Relaxed point defects in Nb3MnSe6 (P6322)

Each is one defect in a periodic cell, named by the atoms that it adds and removes. Nearby atoms may have rearranged, and its site needn't be the most stable one. Unless it was free, the lattice is the bulk crystal's, which may come from another functional.

One Se vacancy (Mn6Nb18Se35, net moment 25.7 μB), relaxed in r2SCAN+rVV10:
59
Lattice="-9.0772 -5.2407 0 9.0772 -5.2407 0 0 0 13.0031" pbc="T T T"
Nb 0.01 -6.967 0.033
Nb -9.073 -5.241 0.008
Nb 6.039 -3.49 0.005
Se -1.03 -8.755 1.571
Se -4.006 -6.987 1.639
Se 2.057 -6.967 1.647
Se -7.089 -5.203 1.645
Se -1.011 -5.186 1.645
Se 5.006 -5.188 1.64
Se -4.062 -3.518 1.623
Se 1.987 -3.519 1.6
Se -0.948 -1.744 1.643
Mn -0.02 -7.009 3.238
Mn -3.03 -1.75 3.235
Mn 3.012 -1.76 3.236
Se 1.03 -8.778 4.827
Se -2.068 -6.998 4.832
Se 3.991 -6.998 4.835
Se -5.025 -5.204 4.834
Se 1.019 -5.206 4.825
Se 7.076 -5.203 4.829
Se -2.003 -3.533 4.838
Se 4.05 -3.537 4.828
Se 0.956 -1.757 4.829
Nb 0 -6.991 6.468
Nb 6.052 -6.984 6.48
Nb -3.027 -5.25 6.495
Nb 3.015 -5.249 6.483
Nb -6.059 -3.498 6.505
Nb -0.008 -3.5 6.502
Nb 6.042 -3.498 6.499
Nb 3.018 -1.748 6.468
Nb -0.001 -0.004 6.484
Se 0.954 -8.734 8.148
Se 4.055 -6.951 8.143
Se -5.03 -5.288 8.145
Se 1.02 -5.284 8.142
Se -2.067 -3.494 8.149
Se 3.979 -3.494 8.135
Se 1.027 -1.715 8.14
Se -1.986 -6.971 8.154
Se 7.084 -5.267 8.155
Mn -6.036 -3.491 9.732
Mn -0.012 -3.493 9.745
Mn 6.01 -3.491 9.71
Se -4.019 -6.966 11.331
Se 1.945 -6.967 11.321
Se -1.03 -5.332 11.319
Se 5.061 -5.252 11.328
Se -7.125 -5.25 11.321
Se -3.993 -3.481 11.34
Se 2.059 -3.481 11.312
Se -1.036 -1.648 11.313
Nb -0.012 -3.484 12.941
Nb 2.995 -8.723 12.968
Nb -6.057 -6.967 12.976
Nb 6.066 -6.96 12.998
Nb -3.011 -5.247 12.986
Nb 3.02 -5.242 12.959
